Relaxed structures: RaSrBr4

One point defect at a time was put into RaSrBr4: Br vacancy (10-fold site); Br vacancy (4-fold site); Sr vacancy. The perfect cell has 24 atoms. Its lattice was held, and the atoms relaxed.

A neutral Br vacancy (10-fold site) in RaSrBr4 (R-3m), 24-atom cell, spin-polarized, relaxed in r2SCAN (VASP):
{"group": "R3m", "cell": {"a": 10.865, "c": 26.386}, "sites": [["Br", "3a", 0, 0, 0.1231], ["Br", "3a", 0, 0, 0.6317], ["Br", "3a", 0, 0, 0.8861], ["Br", "9b", 0.1712, 0.3423, 0.7022], ["Br", "9b", 0.1714, 0.3428, 0.4517], ["Br", "9b", 0.1714, 0.3429, 0.2115], ["Br", "9b", 0.1797, 0.3594, 0.9653], ["Ra", "3a", 0, 0, 0.4902], ["Ra", "9b", 0.1671, 0.3341, 0.8352], ["Sr", "3a", 0, 0, 0.0038], ["Sr", "9b", 0.1701, 0.3402, 0.3325]]}

A neutral Br vacancy (10-fold site) in RaSrBr4 (R-3m), 24-atom cell, spin-polarized, relaxed in PBEsol (VASP):
{"group": "R3m", "cell": {"a": 10.701, "c": 26.016}, "sites": [["Br", "3a", 0, 0, 0.122], ["Br", "3a", 0, 0, 0.6291], ["Br", "3a", 0, 0, 0.8843], ["Br", "9b", 0.1685, 0.3369, 0.4518], ["Br", "9b", 0.1691, 0.3381, 0.7027], ["Br", "9b", 0.1694, 0.3389, 0.2118], ["Br", "9b", 0.1771, 0.3543, 0.9658], ["Ra", "3a", 0, 0, 0.4942], ["Ra", "9b", 0.1668, 0.3336, 0.8347], ["Sr", "3a", 0, 0, 0.0028], ["Sr", "9b", 0.1706, 0.3412, 0.3323]]}

A neutral Br vacancy (4-fold site) in RaSrBr4 (R-3m), 24-atom cell, spin-polarized, relaxed in r2SCAN (VASP):
{"group": "R3m", "cell": {"a": 10.865, "c": 26.386}, "sites": [["Br", "3a", 0, 0, 0.3709], ["Br", "3a", 0, 0, 0.6338], ["Br", "3a", 0, 0, 0.8787], ["Br", "9b", 0.1675, 0.3349, 0.453], ["Br", "9b", 0.1683, 0.3365, 0.2138], ["Br", "9b", 0.1687, 0.3373, 0.9624], ["Br", "9b", 0.1722, 0.3444, 0.7041], ["Ra", "3a", 0, 0, 0.5003], ["Ra", "9b", 0.1707, 0.3414, 0.8324], ["Sr", "3a", 0, 0, 0.9977], ["Sr", "9b", 0.0025, 0.5012, 0.0005]]}

A neutral Br vacancy (4-fold site) in RaSrBr4 (R-3m), 24-atom cell, spin-polarized, relaxed in PBEsol (VASP):
{"group": "R3m", "cell": {"a": 10.701, "c": 26.016}, "sites": [["Br", "3a", 0, 0, 0.3708], ["Br", "3a", 0, 0, 0.6327], ["Br", "3a", 0, 0, 0.8785], ["Br", "9b", 0.1671, 0.3342, 0.4533], ["Br", "9b", 0.1674, 0.3348, 0.2134], ["Br", "9b", 0.1678, 0.3357, 0.9625], ["Br", "9b", 0.1711, 0.3422, 0.7043], ["Ra", "3a", 0, 0, 0.5003], ["Ra", "9b", 0.17, 0.34, 0.8325], ["Sr", "3a", 0, 0, 0.9981], ["Sr", "9b", 0.0021, 0.5011, 0.0005]]}

A neutral Sr vacancy in RaSrBr4 (R-3m), 24-atom cell, spin-polarized, relaxed in r2SCAN (VASP):
{"group": "R-3m", "cell": {"a": 10.865, "c": 26.386}, "sites": [["Br", "6c", 0, 0, 0.1221], ["Br", "6c", 0, 0, 0.3699], ["Br", "18h", 0.0034, 0.5017, 0.1193], ["Br", "18h", 0.0152, 0.5076, 0.369], ["Ra", "3b", 0, 0, 0.5], ["Ra", "9d", 0, 0.5, 0.5], ["Sr", "9e", 0, 0.5, 0]]}

A neutral Sr vacancy in RaSrBr4 (R-3m), 24-atom cell, spin-polarized, relaxed in PBEsol (VASP):
{"group": "R-3m", "cell": {"a": 10.701, "c": 26.016}, "sites": [["Br", "6c", 0, 0, 0.1218], ["Br", "6c", 0, 0, 0.3703], ["Br", "18h", 0.0035, 0.5018, 0.1197], ["Br", "18h", 0.0151, 0.5076, 0.3695], ["Ra", "3b", 0, 0, 0.5], ["Ra", "9d", 0, 0.5, 0.5], ["Sr", "9e", 0, 0.5, 0]]}
